Relaxed crystal structures

Cs2Ag3TeBr3 (Pmm2), relaxed in r2SCAN+rVV10:
{"group": "Pmm2", "cell": {"a": 4.393, "b": 4.561, "c": 14.696}, "sites": [["Te", "1a", 0, 0, 0], ["Ag", "1b", 0, 0.5, 0.1077], ["Ag", "1c", 0.5, 0, 0.1082], ["Ag", "1b", 0, 0.5, 0.8942], ["Br", "1d", 0.5, 0.5, 0.2431], ["Br", "1d", 0.5, 0.5, 0.7834], ["Br", "1d", 0.5, 0.5, 0.5119], ["Cs", "1a", 0, 0, 0.375], ["Cs", "1a", 0, 0, 0.6593]]}

Cs2Ag3TeBr3 (P21), relaxed in r2SCAN+rVV10:
{"group": "P2_1", "cell": {"a": 4.428, "b": 8.721, "c": 14.757, "beta": 86.76}, "sites": [["Te", "2a", 0.2017, 0, 0.058], ["Ag", "2a", 0.7301, 0.2201, 0.0404], ["Ag", "2a", 0.7622, 0.9433, 0.9325], ["Ag", "2a", 0.2546, 0.1907, 0.9143], ["Br", "2a", 0.514, 0.3333, 0.2138], ["Br", "2a", 0.4289, 0.2942, 0.7583], ["Br", "2a", 0.5058, 0.3046, 0.4952], ["Cs", "2a", 1.0322, 0.0653, 0.3467], ["Cs", "2a", -0.0268, 0.0554, 0.6323]]}

Cs2Ag3TeBr3 (P21), relaxed in r2SCAN:
{"group": "P2_1", "cell": {"a": 4.508, "b": 8.879, "c": 14.936, "beta": 86.42}, "sites": [["Te", "2a", 0.2001, 0, 0.0548], ["Ag", "2a", 0.7373, 0.2178, 0.0365], ["Ag", "2a", 0.7581, 0.9354, 0.9372], ["Ag", "2a", 0.2679, 0.1846, 0.9127], ["Br", "2a", 0.5042, 0.33, 0.2095], ["Br", "2a", 0.4205, 0.2912, 0.758], ["Br", "2a", 0.5092, 0.2975, 0.4922], ["Cs", "2a", 0.0381, 0.0621, 0.3442], ["Cs", "2a", 0.9696, 0.0521, 0.6324]]}

Cs2Ag2IBr3 (P-4m2), relaxed in r2SCAN+rVV10:
{"group": "P-4m2", "cell": {"a": 4.351, "c": 14.897}, "sites": [["I", "1a", 0, 0, 0], ["Ag", "2g", 0, 0.5, 0.1184], ["Br", "2f", 0.5, 0.5, 0.2263], ["Br", "1c", 0.5, 0.5, 0.5], ["Cs", "2e", 0, 0, 0.3585]]}

Cs3Ag3I2Br4 (I-4m2), relaxed in r2SCAN+rVV10:
{"group": "I-4m2", "cell": {"a": 4.35, "c": 45.352}, "sites": [["Ag", "2a", 0, 0, 0], ["Ag", "4e", 0, 0, 0.4218], ["I", "4f", 0, 0.5, 0.0392], ["Br", "4f", 0, 0.5, 0.8863], ["Br", "4f", 0, 0.5, 0.7964], ["Cs", "4f", 0, 0.5, 0.1571], ["Cs", "2c", 0, 0.5, 0.25]]}

CsAgBr2 (P-4m2), relaxed in r2SCAN+rVV10:
{"group": "P-4m2", "cell": {"a": 4.318, "c": 14.584}, "sites": [["Br", "1a", 0, 0, 0], ["Ag", "2g", 0, 0.5, 0.1092], ["Br", "2f", 0.5, 0.5, 0.219], ["Br", "1c", 0.5, 0.5, 0.5], ["Cs", "2e", 0, 0, 0.3549]]}

Cs2Ag2IBr3 (Amm2), relaxed in r2SCAN+rVV10:
{"group": "Amm2", "cell": {"a": 5.946, "b": 4.606, "c": 20.275}, "sites": [["Cs", "2a", 0, 0, 0.9185], ["Cs", "2b", 0.5, 0, 0.0777], ["Ag", "2a", 0, 0, 0.6903], ["Ag", "2b", 0.5, 0, 0.2925], ["Br", "2a", 0, 0, 0.5606], ["Br", "2b", 0.5, 0, 0.4255], ["I", "2a", 0, 0, 0.2711], ["Br", "2b", 0.5, 0, 0.7132]]}

Cs2Ag2IBr3 (Pmma), relaxed in r2SCAN+rVV10:
{"group": "Pmma", "cell": {"a": 6.164, "b": 14.447, "c": 6.155}, "sites": [["Ag", "4g", 0, 0.0996, 0], ["I", "2e", 0.25, 0, 0.3144], ["Br", "4k", 0.25, 0.2187, 0.7573], ["Cs", "4k", 0.25, 0.3542, 0.2535], ["Br", "2f", 0.25, 0.5, 0.7514]]}
